Relaxed point defects in Hf4Co2Cd5 (P2/m)

Each is one defect in a periodic cell, named by the atoms that it adds and removes. Nearby atoms may have rearranged, and its site needn't be the most stable one. Unless it was free, the lattice is the bulk crystal's, which may come from another functional.

One interstitial He atom (Cd30Co12HeHf24), relaxed in r2SCAN with the lattice free:
67
Lattice="6.8102 0 8.9873 -7.4157 9.76 -0.0821 -16.0426 19.52 17.6461" pbc="T T T"
Hf -4.976 6.509 1.376
Cd 0.106 1.607 2.982
Co -4.471 8.115 3.197
Hf -9.906 13.036 3.829
Hf -2.489 6.509 3.889
Hf -5.546 9.733 4.915
Co -3.559 8.123 5.633
Co -10.975 14.655 5.551
Cd -0.734 4.878 5.935
Cd -8.152 11.375 5.855
Hf -3.042 6.509 7.44
Hf -3.009 9.731 7.438
Cd -5.569 8.108 7.614
Cd -5.551 11.34 7.596
Cd 1.875 4.887 7.656
Cd -8.029 11.816 8.837
Cd -0.626 5.014 8.92
Cd -0.626 8.004 8.92
Cd -3.152 8.13 10.139
Cd -3.104 11.432 10.128
Cd -10.568 14.648 10.056
Hf -5.619 13.065 10.283
Hf -5.61 9.802 10.363
Cd -7.916 11.411 11.805
Cd -7.917 14.643 11.801
Cd -0.501 8.135 11.883
Co -12.52 17.841 12.011
Co -5.088 11.471 12.11
Co 2.339 4.903 12.184
Hf -10.513 16.269 12.733
Hf -17.97 22.77 12.651
Hf -3.139 9.768 12.815
Hf -13.544 19.542 13.734
Hf -6.152 13.045 13.82
Hf 1.274 6.509 13.924
Co -11.593 17.841 14.443
Co -19.008 24.457 14.361
Co -4.164 11.459 14.523
Cd -16.173 21.163 14.678
Cd -8.761 14.65 14.77
Cd -8.761 17.888 14.77
Hf -10.986 16.269 16.249
Hf -11.096 19.542 16.193
Hf -3.614 13.047 16.343
Cd -13.562 17.891 16.397
Cd -13.573 21.198 16.419
Cd -6.174 14.67 16.519
Cd -16.054 23.603 17.588
Cd -8.638 18.695 17.67
Cd -16.05 20.722 17.661
He -8.319 16.269 18.162
Cd -11.053 17.854 18.946
Cd -18.469 24.444 18.864
Cd -11.126 21.106 18.951
Hf -13.64 19.473 19.106
Hf -6.34 16.269 19.201
Hf -13.631 22.736 19.186
Cd -15.942 24.353 20.629
Cd -8.527 17.945 20.711
Co -13.11 21.067 20.933
Co -5.71 14.697 20.999
Hf -11.117 19.502 21.64
Hf -14.149 22.756 22.639
Hf -6.787 16.269 22.706
Co -12.185 21.079 23.346
Cd -16.776 27.66 23.581
Hf -11.701 22.756 25.098
